Relaxed structures from a DFT study of an adlayer of OH on N/Ti-terminated TiN(100)

They can include metastable forms and reference structures, such as a clean host or a free molecule. Learned potentials proposed many of the starting structures, and made any amorphous part.

A slab (H8N48O8Ti48), relaxed in rev-vdW-DF2 with the first 48 atoms held:
112
Lattice="10.7848 0 0 -4.148 9.9552 0 0 0 22.5" pbc="T T F"
N 0.01 0 6
Ti 2.084 0.415 6
N 4.158 0.83 6
Ti 6.232 1.244 6
N 8.306 1.659 6
Ti -0.405 2.074 6
N 1.669 2.489 6
Ti 3.743 2.904 6
N 5.817 3.318 6
Ti 7.891 3.733 6
N -0.82 4.148 6
Ti 1.254 4.563 6
N 3.328 4.978 6
Ti 5.402 5.392 6
N 7.476 5.807 6
Ti -1.234 6.222 6
N 0.84 6.637 6
Ti 2.914 7.052 6
N 4.988 7.466 6
Ti 7.062 7.881 6
N -1.649 8.296 6
Ti 0.425 8.711 6
N 2.499 9.126 6
Ti 4.573 9.54 6
Ti 0.01 0 8.115
N 2.084 0.415 8.115
Ti 4.158 0.83 8.115
N 6.232 1.244 8.115
Ti 8.306 1.659 8.115
N -0.405 2.074 8.115
Ti 1.669 2.489 8.115
N 3.743 2.904 8.115
Ti 5.817 3.318 8.115
N 7.891 3.733 8.115
Ti -0.82 4.148 8.115
N 1.254 4.563 8.115
Ti 3.328 4.978 8.115
N 5.402 5.392 8.115
Ti 7.476 5.807 8.115
N -1.234 6.222 8.115
Ti 0.84 6.637 8.115
N 2.914 7.052 8.115
Ti 4.988 7.466 8.115
N 7.062 7.881 8.115
Ti -1.649 8.296 8.115
N 0.425 8.711 8.115
Ti 2.499 9.126 8.115
N 4.573 9.54 8.115
Ti 2.125 0.429 10.219
Ti 6.195 1.234 10.219
Ti -0.367 2.121 10.203
Ti 3.748 2.871 10.216
Ti 7.889 3.767 10.212
Ti 1.225 4.509 10.203
Ti 5.444 5.406 10.219
Ti -1.272 6.212 10.219
Ti 2.952 7.099 10.203
Ti 7.066 7.849 10.216
Ti 0.422 8.745 10.212
Ti 4.543 9.487 10.203
N 0.013 0.001 10.256
N 4.16 0.83 10.272
N 8.308 1.657 10.254
N 1.68 2.482 10.262
N 5.818 3.321 10.251
N -0.825 4.152 10.259
N 3.331 4.978 10.256
N 7.479 5.808 10.272
N 0.842 6.635 10.254
N 4.998 7.46 10.262
N -1.648 8.298 10.251
N 2.493 9.129 10.259
Ti 0.012 0 12.208
Ti 8.299 1.659 12.205
Ti 3.33 4.978 12.208
Ti 0.832 6.637 12.205
N 2.083 0.414 12.325
N 6.247 1.248 12.295
N -0.412 2.059 12.304
N 3.737 2.92 12.294
N 7.889 3.713 12.294
N 1.266 4.577 12.309
N 5.401 5.392 12.325
N -1.219 6.225 12.295
N 2.906 7.037 12.304
N 7.055 7.898 12.294
N 0.423 8.691 12.294
N 4.584 9.555 12.309
Ti 4.166 0.831 12.48
Ti -0.811 4.137 12.544
Ti 7.485 5.809 12.48
Ti 2.507 9.115 12.544
Ti 1.674 2.49 12.593
Ti 5.825 3.329 12.598
Ti 4.992 7.468 12.593
Ti -1.642 8.306 12.598
O 4.276 0.841 14.386
O 1.556 2.549 14.407
O 5.725 3.213 14.399
O -0.868 4.166 14.381
O 7.594 5.817 14.385
O 4.873 7.527 14.407
O -1.742 8.19 14.4
O 2.451 9.144 14.381
H 5.194 2.45 14.749
H 0.822 3.032 14.848
H -1.637 4.656 14.763
H -2.271 7.427 14.751
H 4.14 8.01 14.847
H 1.683 9.634 14.764
H 3.47 0.654 14.903
H 6.789 5.627 14.902

A slab (H8N48O8Ti48), relaxed in rev-vdW-DF2 with the first 48 atoms held:
112
Lattice="10.7848 0 0 -4.148 9.9552 0 0 0 22.5" pbc="T T F"
N 0.01 0 6
Ti 2.084 0.415 6
N 4.158 0.83 6
Ti 6.232 1.244 6
N 8.306 1.659 6
Ti -0.405 2.074 6
N 1.669 2.489 6
Ti 3.743 2.904 6
N 5.817 3.318 6
Ti 7.891 3.733 6
N -0.82 4.148 6
Ti 1.254 4.563 6
N 3.328 4.978 6
Ti 5.402 5.392 6
N 7.476 5.807 6
Ti -1.234 6.222 6
N 0.84 6.637 6
Ti 2.914 7.052 6
N 4.988 7.466 6
Ti 7.062 7.881 6
N -1.649 8.296 6
Ti 0.425 8.711 6
N 2.499 9.126 6
Ti 4.573 9.54 6
Ti 0.01 0 8.115
N 2.084 0.415 8.115
Ti 4.158 0.83 8.115
N 6.232 1.244 8.115
Ti 8.306 1.659 8.115
N -0.405 2.074 8.115
Ti 1.669 2.489 8.115
N 3.743 2.904 8.115
Ti 5.817 3.318 8.115
N 7.891 3.733 8.115
Ti -0.82 4.148 8.115
N 1.254 4.563 8.115
Ti 3.328 4.978 8.115
N 5.402 5.392 8.115
Ti 7.476 5.807 8.115
N -1.234 6.222 8.115
Ti 0.84 6.637 8.115
N 2.914 7.052 8.115
Ti 4.988 7.466 8.115
N 7.062 7.881 8.115
Ti -1.649 8.296 8.115
N 0.425 8.711 8.115
Ti 2.499 9.126 8.115
N 4.573 9.54 8.115
Ti 2.067 0.457 10.217
Ti 6.205 1.231 10.217
Ti -0.376 2.081 10.218
Ti 3.762 2.854 10.214
Ti 7.889 3.763 10.219
Ti 1.224 4.506 10.204
Ti 5.447 5.393 10.216
Ti -1.268 6.17 10.201
N 0.841 6.636 10.248
Ti 2.951 7.103 10.2
Ti 7.016 7.875 10.211
Ti 0.461 8.766 10.201
Ti 4.576 9.504 10.219
N 4.153 0.826 10.267
N 8.307 1.657 10.263
N 1.676 2.488 10.269
N 5.818 3.315 10.251
N -0.823 4.139 10.261
N 3.33 4.974 10.257
N 7.477 5.812 10.268
N 4.989 7.458 10.267
N -1.649 8.296 10.256
N 2.506 9.131 10.262
N -4.14 9.953 10.251
Ti 8.309 1.663 12.217
Ti 3.332 4.975 12.206
Ti 0.84 6.638 12.197
Ti -1.652 8.299 12.205
N 2.082 0.404 12.291
N 6.245 1.249 12.298
N -0.421 2.074 12.289
N 3.748 2.909 12.313
N 7.898 3.725 12.3
N 1.266 4.576 12.314
N 5.387 5.387 12.285
N -1.221 6.237 12.307
N 2.899 7.037 12.31
N 7.075 7.885 12.303
N 0.415 8.692 12.308
N 4.574 9.543 12.314
Ti 4.152 0.813 12.537
Ti 1.673 2.496 12.512
Ti 7.487 5.81 12.502
Ti 4.98 7.45 12.542
Ti 5.812 3.304 12.6
Ti -0.815 4.153 12.55
Ti 2.503 9.121 12.572
Ti 6.641 9.943 12.602
O 0.112 0.128 14.396
O 4.138 0.775 14.381
O 1.599 2.498 14.393
O 5.909 3.448 14.396
O -0.82 4.188 14.396
O 7.425 5.809 14.388
O 4.987 7.415 14.383
O 2.44 9.183 14.397
H 0.648 0.89 14.735
H 6.431 4.22 14.734
H 0.96 3.126 14.797
H 6.787 6.448 14.781
H 1.724 9.711 14.82
H 3.621 1.425 14.897
H -1.522 4.683 14.867
H 4.438 8.023 14.916

A slab (H8N48O8Ti48), relaxed in rev-vdW-DF2 with the first 48 atoms held:
112
Lattice="10.7848 0 0 -4.148 9.9552 0 0 0 22.5" pbc="T T F"
N 0.01 0 6
Ti 2.084 0.415 6
N 4.158 0.83 6
Ti 6.232 1.244 6
N 8.306 1.659 6
Ti -0.405 2.074 6
N 1.669 2.489 6
Ti 3.743 2.904 6
N 5.817 3.318 6
Ti 7.891 3.733 6
N -0.82 4.148 6
Ti 1.254 4.563 6
N 3.328 4.978 6
Ti 5.402 5.392 6
N 7.476 5.807 6
Ti -1.234 6.222 6
N 0.84 6.637 6
Ti 2.914 7.052 6
N 4.988 7.466 6
Ti 7.062 7.881 6
N -1.649 8.296 6
Ti 0.425 8.711 6
N 2.499 9.126 6
Ti 4.573 9.54 6
Ti 0.01 0 8.115
N 2.084 0.415 8.115
Ti 4.158 0.83 8.115
N 6.232 1.244 8.115
Ti 8.306 1.659 8.115
N -0.405 2.074 8.115
Ti 1.669 2.489 8.115
N 3.743 2.904 8.115
Ti 5.817 3.318 8.115
N 7.891 3.733 8.115
Ti -0.82 4.148 8.115
N 1.254 4.563 8.115
Ti 3.328 4.978 8.115
N 5.402 5.392 8.115
Ti 7.476 5.807 8.115
N -1.234 6.222 8.115
Ti 0.84 6.637 8.115
N 2.914 7.052 8.115
Ti 4.988 7.466 8.115
N 7.062 7.881 8.115
Ti -1.649 8.296 8.115
N 0.425 8.711 8.115
Ti 2.499 9.126 8.115
N 4.573 9.54 8.115
Ti 2.139 0.391 10.205
Ti 6.196 1.238 10.223
Ti -0.411 2.127 10.201
N 1.677 2.485 10.248
Ti 3.772 2.922 10.219
Ti 7.884 3.772 10.216
Ti 1.254 4.561 10.21
Ti 5.4 5.399 10.239
Ti -1.261 6.207 10.216
Ti 2.953 7.052 10.219
Ti 7.063 7.839 10.213
Ti 0.436 8.737 10.216
Ti 4.536 9.489 10.199
N 0.011 0.001 10.253
N 4.161 0.836 10.266
N 8.302 1.659 10.251
N 5.822 3.322 10.265
N -0.822 4.153 10.257
N 3.331 4.98 10.257
N 7.47 5.806 10.274
N 0.841 6.641 10.256
N 4.995 7.459 10.268
N -1.647 8.293 10.253
N 2.497 9.124 10.259
Ti 0.013 0.001 12.202
Ti 8.313 1.662 12.21
Ti 1.66 2.492 12.216
Ti 0.832 6.632 12.217
N 2.076 0.424 12.319
N 6.244 1.248 12.298
N -0.4 2.064 12.339
N 3.73 2.898 12.28
N 7.892 3.72 12.302
N 1.248 4.564 12.319
N 5.411 5.385 12.313
N -1.222 6.224 12.299
N 2.907 7.047 12.313
N 7.061 7.902 12.284
N 0.426 8.697 12.288
N 4.582 9.557 12.303
Ti 4.154 0.83 12.49
Ti 7.489 5.812 12.504
Ti 5.825 3.317 12.572
Ti -0.814 4.138 12.616
Ti 3.308 4.978 12.599
Ti 5.001 7.476 12.559
Ti -1.642 8.312 12.552
Ti 2.513 9.119 12.559
O 4.211 0.777 14.389
O 5.68 3.194 14.404
O -0.966 4.215 14.411
O 3.369 4.861 14.396
O 7.526 5.902 14.388
O 5.028 7.525 14.392
O -1.673 8.289 14.386
O 2.468 9.156 14.389
H 3.576 0.174 14.832
H 5.244 2.383 14.762
H 4.146 4.403 14.796
H -1.732 4.679 14.825
H 6.689 6.155 14.831
H -2.161 7.521 14.771
H 1.707 9.658 14.767
H 4.257 7.85 14.9

A slab (H8N48O8Ti48), relaxed in rev-vdW-DF2 with the first 48 atoms held:
112
Lattice="10.7848 0 0 -4.148 9.9552 0 0 0 22.5" pbc="T T F"
N 0.01 0 6
Ti 2.084 0.415 6
N 4.158 0.83 6
Ti 6.232 1.244 6
N 8.306 1.659 6
Ti -0.405 2.074 6
N 1.669 2.489 6
Ti 3.743 2.904 6
N 5.817 3.318 6
Ti 7.891 3.733 6
N -0.82 4.148 6
Ti 1.254 4.563 6
N 3.328 4.978 6
Ti 5.402 5.392 6
N 7.476 5.807 6
Ti -1.234 6.222 6
N 0.84 6.637 6
Ti 2.914 7.052 6
N 4.988 7.466 6
Ti 7.062 7.881 6
N -1.649 8.296 6
Ti 0.425 8.711 6
N 2.499 9.126 6
Ti 4.573 9.54 6
Ti 0.01 0 8.115
N 2.084 0.415 8.115
Ti 4.158 0.83 8.115
N 6.232 1.244 8.115
Ti 8.306 1.659 8.115
N -0.405 2.074 8.115
Ti 1.669 2.489 8.115
N 3.743 2.904 8.115
Ti 5.817 3.318 8.115
N 7.891 3.733 8.115
Ti -0.82 4.148 8.115
N 1.254 4.563 8.115
Ti 3.328 4.978 8.115
N 5.402 5.392 8.115
Ti 7.476 5.807 8.115
N -1.234 6.222 8.115
Ti 0.84 6.637 8.115
N 2.914 7.052 8.115
Ti 4.988 7.466 8.115
N 7.062 7.881 8.115
Ti -1.649 8.296 8.115
N 0.425 8.711 8.115
Ti 2.499 9.126 8.115
N 4.573 9.54 8.115
Ti 2.061 0.404 10.211
Ti 6.28 1.21 10.201
Ti -0.402 2.04 10.213
Ti 3.705 2.937 10.207
Ti 7.89 3.733 10.203
Ti 1.299 4.538 10.208
Ti 5.402 5.425 10.212
Ti -1.284 6.256 10.204
Ti 2.944 7.062 10.216
Ti 7.063 7.886 10.242
Ti 0.425 8.709 10.206
Ti 4.568 9.541 10.236
N 4.16 0.838 10.252
N 8.31 1.659 10.258
N 1.667 2.482 10.262
N 5.812 3.316 10.252
N -0.813 4.151 10.252
N 3.334 4.988 10.262
N 7.471 5.811 10.263
N 0.84 6.63 10.254
N 4.994 7.474 10.273
N -1.652 8.301 10.259
N 2.501 9.12 10.259
N -4.141 9.949 10.269
Ti 4.161 0.826 12.211
Ti 5.817 3.325 12.211
Ti -0.821 4.139 12.21
Ti 0.838 6.636 12.214
N 2.103 0.414 12.307
N 6.22 1.263 12.318
N -0.405 2.086 12.296
N 3.757 2.896 12.305
N 7.891 3.734 12.311
N 1.241 4.568 12.307
N 5.402 5.378 12.299
N -1.223 6.2 12.312
N 2.906 7.051 12.329
N 7.064 7.891 12.292
N 0.427 8.711 12.309
N 4.563 9.541 12.267
Ti 0.016 0.017 12.5
Ti 1.677 2.494 12.545
Ti 4.99 7.472 12.498
Ti 8.286 1.673 12.553
Ti 3.331 4.978 12.594
Ti 7.488 5.791 12.563
Ti -1.631 8.304 12.597
Ti 2.486 9.118 12.586
O 10.685 0.062 14.378
O 8.372 1.549 14.385
O 1.66 2.447 14.39
O 3.249 4.863 14.404
O 7.385 5.91 14.393
O 5.116 7.499 14.388
O -1.651 8.159 14.394
O 2.562 9.214 14.399
H 9.222 1.123 14.681
H 6.543 6.312 14.73
H 7.176 0.051 14.764
H 1.238 1.69 14.85
H 2.768 4.125 14.841
H -2.149 7.407 14.794
H 6.231 9.158 14.753
H 4.277 7.515 14.89

A slab (H10N48O10Ti48), relaxed in rev-vdW-DF2 with the first 48 atoms held:
116
Lattice="10.7848 0 0 -4.148 9.9552 0 0 0 22.5" pbc="T T F"
N 0.01 0 6
Ti 2.084 0.415 6
N 4.158 0.83 6
Ti 6.232 1.244 6
N 8.306 1.659 6
Ti -0.405 2.074 6
N 1.669 2.489 6
Ti 3.743 2.904 6
N 5.817 3.318 6
Ti 7.891 3.733 6
N -0.82 4.148 6
Ti 1.254 4.563 6
N 3.328 4.978 6
Ti 5.402 5.392 6
N 7.476 5.807 6
Ti -1.234 6.222 6
N 0.84 6.637 6
Ti 2.914 7.052 6
N 4.988 7.466 6
Ti 7.062 7.881 6
N -1.649 8.296 6
Ti 0.425 8.711 6
N 2.499 9.126 6
Ti 4.573 9.54 6
Ti 0.01 0 8.115
N 2.084 0.415 8.115
Ti 4.158 0.83 8.115
N 6.232 1.244 8.115
Ti 8.306 1.659 8.115
N -0.405 2.074 8.115
Ti 1.669 2.489 8.115
N 3.743 2.904 8.115
Ti 5.817 3.318 8.115
N 7.891 3.733 8.115
Ti -0.82 4.148 8.115
N 1.254 4.563 8.115
Ti 3.328 4.978 8.115
N 5.402 5.392 8.115
Ti 7.476 5.807 8.115
N -1.234 6.222 8.115
Ti 0.84 6.637 8.115
N 2.914 7.052 8.115
Ti 4.988 7.466 8.115
N 7.062 7.881 8.115
Ti -1.649 8.296 8.115
N 0.425 8.711 8.115
Ti 2.499 9.126 8.115
N 4.573 9.54 8.115
Ti 2.082 0.412 10.233
Ti 6.231 1.278 10.213
N 8.31 1.658 10.248
Ti -0.398 2.042 10.212
Ti 3.74 2.897 10.233
Ti 7.861 3.72 10.208
Ti 1.296 4.578 10.212
Ti 5.401 5.389 10.232
Ti -1.236 6.256 10.213
N 0.843 6.636 10.248
Ti 2.92 7.019 10.211
Ti 7.058 7.874 10.234
Ti 0.395 8.698 10.208
Ti 4.615 9.556 10.212
N 4.156 0.827 10.25
N 1.671 2.489 10.258
N 5.81 3.321 10.268
N -0.815 4.149 10.259
N 3.339 4.973 10.271
N 7.475 5.805 10.25
N 4.989 7.466 10.258
N -1.657 8.299 10.268
N 2.503 9.126 10.259
N -4.128 9.951 10.271
Ti -0.819 4.155 12.207
Ti 2.5 9.133 12.207
N 2.087 0.41 12.304
N 6.243 1.235 12.276
N -0.412 2.086 12.283
N 3.731 2.895 12.279
N 7.904 3.734 12.282
N 1.255 4.571 12.308
N 5.405 5.387 12.303
N -1.224 6.213 12.276
N 2.906 7.064 12.282
N 7.05 7.873 12.279
N 0.437 8.711 12.283
N 4.573 9.549 12.309
Ti 0.018 0.005 12.518
Ti 5.821 3.294 12.487
Ti 3.337 4.982 12.518
Ti -1.645 8.272 12.487
Ti 4.154 0.803 12.591
Ti 8.319 1.663 12.6
Ti 1.666 2.51 12.576
Ti 7.472 5.78 12.591
Ti 0.852 6.64 12.6
Ti 4.984 7.487 12.575
O 4.306 0.886 14.379
O 8.183 1.774 14.395
O 1.533 2.5 14.387
O 5.775 3.241 14.371
O 3.415 4.974 14.387
O 7.624 5.863 14.378
O 0.72 6.748 14.395
O 4.852 7.474 14.386
O -1.692 8.217 14.371
O -4.053 9.951 14.387
H 4.792 1.674 14.734
H -2.674 6.651 14.732
H 1.041 1.771 14.828
H 7.476 2.324 14.807
H 5.232 3.949 14.781
H 4.359 6.742 14.824
H 0.014 7.298 14.81
H -2.238 8.923 14.783
H 2.703 4.542 14.898
H 6.018 9.518 14.896

A slab (H10N48O10Ti48), relaxed in rev-vdW-DF2 with the first 48 atoms held:
116
Lattice="10.7848 0 0 -4.148 9.9552 0 0 0 22.5" pbc="T T F"
N 0.01 0 6
Ti 2.084 0.415 6
N 4.158 0.83 6
Ti 6.232 1.244 6
N 8.306 1.659 6
Ti -0.405 2.074 6
N 1.669 2.489 6
Ti 3.743 2.904 6
N 5.817 3.318 6
Ti 7.891 3.733 6
N -0.82 4.148 6
Ti 1.254 4.563 6
N 3.328 4.978 6
Ti 5.402 5.392 6
N 7.476 5.807 6
Ti -1.234 6.222 6
N 0.84 6.637 6
Ti 2.914 7.052 6
N 4.988 7.466 6
Ti 7.062 7.881 6
N -1.649 8.296 6
Ti 0.425 8.711 6
N 2.499 9.126 6
Ti 4.573 9.54 6
Ti 0.01 0 8.115
N 2.084 0.415 8.115
Ti 4.158 0.83 8.115
N 6.232 1.244 8.115
Ti 8.306 1.659 8.115
N -0.405 2.074 8.115
Ti 1.669 2.489 8.115
N 3.743 2.904 8.115
Ti 5.817 3.318 8.115
N 7.891 3.733 8.115
Ti -0.82 4.148 8.115
N 1.254 4.563 8.115
Ti 3.328 4.978 8.115
N 5.402 5.392 8.115
Ti 7.476 5.807 8.115
N -1.234 6.222 8.115
Ti 0.84 6.637 8.115
N 2.914 7.052 8.115
Ti 4.988 7.466 8.115
N 7.062 7.881 8.115
Ti -1.649 8.296 8.115
N 0.425 8.711 8.115
Ti 2.499 9.126 8.115
N 4.573 9.54 8.115
Ti 2.087 0.407 10.229
Ti 6.229 1.28 10.214
N 8.309 1.657 10.246
Ti -0.399 2.031 10.211
Ti 3.735 2.9 10.236
Ti 7.862 3.72 10.207
Ti 1.289 4.573 10.21
Ti 5.404 5.385 10.23
Ti -1.238 6.258 10.212
N 0.842 6.636 10.249
Ti 2.923 7.009 10.213
Ti 7.052 7.876 10.237
Ti 0.396 8.699 10.207
Ti 4.605 9.549 10.21
N 4.156 0.828 10.252
N 1.669 2.484 10.255
N 5.809 3.321 10.27
N -0.818 4.146 10.258
N 3.337 4.969 10.271
N 7.474 5.806 10.252
N 4.987 7.461 10.257
N -1.657 8.298 10.268
N 2.5 9.123 10.259
N -4.13 9.946 10.271
Ti -0.819 4.154 12.205
Ti 2.5 9.133 12.207
N 2.093 0.409 12.299
N 6.242 1.235 12.28
N -0.407 2.072 12.3
N 3.733 2.904 12.287
N 7.905 3.735 12.277
N 1.235 4.57 12.276
N 5.407 5.386 12.311
N -1.222 6.212 12.28
N 2.913 7.052 12.301
N 7.052 7.879 12.283
N 0.438 8.712 12.283
N 4.558 9.549 12.281
Ti 5.823 3.306 12.486
Ti 3.328 4.97 12.532
Ti -1.639 8.28 12.492
Ti -4.135 9.948 12.514
Ti 4.158 0.809 12.594
Ti 8.318 1.656 12.592
Ti 1.65 2.486 12.572
Ti 7.476 5.783 12.584
Ti 0.849 6.635 12.573
Ti 4.971 7.468 12.597
O 4.31 0.914 14.381
O 8.204 1.775 14.389
O 1.615 2.625 14.379
O 5.825 3.246 14.38
O 3.257 4.954 14.388
O 7.622 5.86 14.377
O 0.784 6.727 14.39
O 4.98 7.667 14.386
O -1.674 8.218 14.374
O -4.101 9.927 14.385
H 4.788 1.702 14.746
H -2.67 6.641 14.737
H 7.474 2.323 14.77
H 2.147 3.356 14.777
H 0.085 7.275 14.816
H 5.476 8.419 14.79
H -2.178 8.942 14.803
H 0.053 0.809 14.887
H 5.535 4.043 14.866
H 2.862 5.705 14.874

A slab (H10N48O10Ti48), relaxed in rev-vdW-DF2 with the first 48 atoms held:
116
Lattice="10.7848 0 0 -4.148 9.9552 0 0 0 22.5" pbc="T T F"
N 0.01 0 6
Ti 2.084 0.415 6
N 4.158 0.83 6
Ti 6.232 1.244 6
N 8.306 1.659 6
Ti -0.405 2.074 6
N 1.669 2.489 6
Ti 3.743 2.904 6
N 5.817 3.318 6
Ti 7.891 3.733 6
N -0.82 4.148 6
Ti 1.254 4.563 6
N 3.328 4.978 6
Ti 5.402 5.392 6
N 7.476 5.807 6
Ti -1.234 6.222 6
N 0.84 6.637 6
Ti 2.914 7.052 6
N 4.988 7.466 6
Ti 7.062 7.881 6
N -1.649 8.296 6
Ti 0.425 8.711 6
N 2.499 9.126 6
Ti 4.573 9.54 6
Ti 0.01 0 8.115
N 2.084 0.415 8.115
Ti 4.158 0.83 8.115
N 6.232 1.244 8.115
Ti 8.306 1.659 8.115
N -0.405 2.074 8.115
Ti 1.669 2.489 8.115
N 3.743 2.904 8.115
Ti 5.817 3.318 8.115
N 7.891 3.733 8.115
Ti -0.82 4.148 8.115
N 1.254 4.563 8.115
Ti 3.328 4.978 8.115
N 5.402 5.392 8.115
Ti 7.476 5.807 8.115
N -1.234 6.222 8.115
Ti 0.84 6.637 8.115
N 2.914 7.052 8.115
Ti 4.988 7.466 8.115
N 7.062 7.881 8.115
Ti -1.649 8.296 8.115
N 0.425 8.711 8.115
Ti 2.499 9.126 8.115
N 4.573 9.54 8.115
Ti 2.071 0.453 10.21
Ti 6.234 1.244 10.234
Ti -0.401 2.067 10.233
Ti 3.756 2.857 10.207
Ti 7.895 3.734 10.231
Ti 1.219 4.551 10.211
Ti 5.45 5.398 10.21
Ti -1.233 6.19 10.209
N 0.84 6.639 10.247
Ti 2.911 7.088 10.207
Ti 7.018 7.873 10.21
Ti 0.463 8.725 10.209
Ti 4.573 9.54 10.231
N 4.16 0.823 10.257
N 8.308 1.66 10.264
N 1.67 2.492 10.26
N 5.82 3.318 10.257
N -0.824 4.14 10.269
N 3.33 4.976 10.261
N 7.483 5.806 10.26
N 4.982 7.465 10.261
N -1.649 8.297 10.262
N 2.507 9.133 10.269
N -4.139 9.953 10.254
Ti 3.315 4.982 12.206
Ti -1.652 8.294 12.209
N 2.098 0.406 12.287
N 6.234 1.243 12.255
N -0.408 2.068 12.27
N 3.743 2.915 12.303
N 7.899 3.736 12.306
N 1.265 4.568 12.284
N 5.39 5.385 12.289
N -1.239 6.235 12.283
N 2.905 7.037 12.287
N 7.067 7.885 12.284
N 0.42 8.708 12.312
N 4.579 9.54 12.303
Ti 8.312 1.678 12.531
Ti -0.806 4.154 12.478
Ti 4.985 7.441 12.548
Ti 2.515 9.13 12.512
Ti 4.158 0.803 12.562
Ti 1.688 2.484 12.551
Ti 5.79 3.328 12.552
Ti 7.493 5.817 12.592
Ti 0.842 6.649 12.598
Ti -4.136 9.937 12.595
O 0.164 0.074 14.382
O 4.243 0.827 14.382
O 8.192 1.719 14.386
O 1.53 2.559 14.373
O 5.814 3.195 14.376
O -0.725 4.127 14.376
O 7.4 5.941 14.385
O 0.724 6.515 14.39
O 4.902 7.42 14.373
O 2.595 9.18 14.382
H 6.656 2.807 14.725
H 0.784 3.148 14.671
H 0.679 0.814 14.783
H 7.912 0.854 14.77
H 4.551 1.67 14.789
H 0.175 5.795 14.786
H 4.187 7.911 14.835
H 1.746 9.365 14.837
H -1.455 3.701 14.866
H 6.656 6.373 14.86

A slab (H10N48O10Ti48), relaxed in rev-vdW-DF2 with the first 48 atoms held:
116
Lattice="10.7848 0 0 -4.148 9.9552 0 0 0 22.5" pbc="T T F"
N 0.01 0 6
Ti 2.084 0.415 6
N 4.158 0.83 6
Ti 6.232 1.244 6
N 8.306 1.659 6
Ti -0.405 2.074 6
N 1.669 2.489 6
Ti 3.743 2.904 6
N 5.817 3.318 6
Ti 7.891 3.733 6
N -0.82 4.148 6
Ti 1.254 4.563 6
N 3.328 4.978 6
Ti 5.402 5.392 6
N 7.476 5.807 6
Ti -1.234 6.222 6
N 0.84 6.637 6
Ti 2.914 7.052 6
N 4.988 7.466 6
Ti 7.062 7.881 6
N -1.649 8.296 6
Ti 0.425 8.711 6
N 2.499 9.126 6
Ti 4.573 9.54 6
Ti 0.01 0 8.115
N 2.084 0.415 8.115
Ti 4.158 0.83 8.115
N 6.232 1.244 8.115
Ti 8.306 1.659 8.115
N -0.405 2.074 8.115
Ti 1.669 2.489 8.115
N 3.743 2.904 8.115
Ti 5.817 3.318 8.115
N 7.891 3.733 8.115
Ti -0.82 4.148 8.115
N 1.254 4.563 8.115
Ti 3.328 4.978 8.115
N 5.402 5.392 8.115
Ti 7.476 5.807 8.115
N -1.234 6.222 8.115
Ti 0.84 6.637 8.115
N 2.914 7.052 8.115
Ti 4.988 7.466 8.115
N 7.062 7.881 8.115
Ti -1.649 8.296 8.115
N 0.425 8.711 8.115
Ti 2.499 9.126 8.115
N 4.573 9.54 8.115
Ti 2.086 0.461 10.214
Ti 6.231 1.244 10.231
Ti -0.402 2.038 10.215
Ti 3.755 2.899 10.232
Ti 7.851 3.724 10.214
Ti 1.296 4.564 10.212
Ti 5.4 5.4 10.232
N 7.474 5.809 10.248
Ti -1.235 6.22 10.198
N 0.841 6.634 10.248
Ti 2.915 7.05 10.23
Ti 7.028 7.88 10.209
Ti 0.462 8.72 10.212
Ti 4.566 9.546 10.23
N 4.159 0.832 10.255
N 8.306 1.658 10.252
N 1.671 2.497 10.263
N 5.811 3.32 10.271
N -0.818 4.141 10.256
N 3.336 4.977 10.267
N 4.984 7.469 10.264
N -1.649 8.304 10.255
N 2.505 9.127 10.266
N -4.136 9.952 10.262
Ti -0.833 4.149 12.211
Ti -1.639 8.289 12.209
N 2.092 0.41 12.291
N 6.231 1.243 12.273
N -0.414 2.077 12.287
N 3.745 2.903 12.308
N 7.899 3.734 12.276
N 1.243 4.566 12.313
N 5.399 5.404 12.287
N -1.234 6.222 12.304
N 2.91 7.052 12.259
N 7.08 7.878 12.293
N 0.416 8.704 12.281
N 4.576 9.543 12.299
Ti 5.831 3.313 12.49
Ti 3.344 4.984 12.536
Ti 4.988 7.484 12.53
Ti 2.478 9.124 12.48
Ti 4.142 0.829 12.601
Ti 8.322 1.657 12.6
Ti 1.658 2.506 12.591
Ti 7.495 5.823 12.592
Ti 0.825 6.618 12.571
Ti -4.114 9.951 12.551
O 4.282 0.694 14.389
O 8.186 1.785 14.388
O 1.534 2.402 14.383
O 5.89 3.374 14.383
O 3.38 5.054 14.39
O 7.457 5.658 14.38
O 0.922 6.722 14.383
O 4.896 7.525 14.381
O 2.404 9.047 14.374
O -4.096 9.87 14.379
H 6.93 4.901 14.743
H 1.389 7.54 14.701
H 5.062 0.231 14.78
H 7.402 2.244 14.778
H 2.529 5.232 14.842
H 4.556 6.689 14.778
H 3.274 8.872 14.792
H 1.123 1.651 14.863
H 5.031 3.409 14.851
H 6.223 9.157 14.865
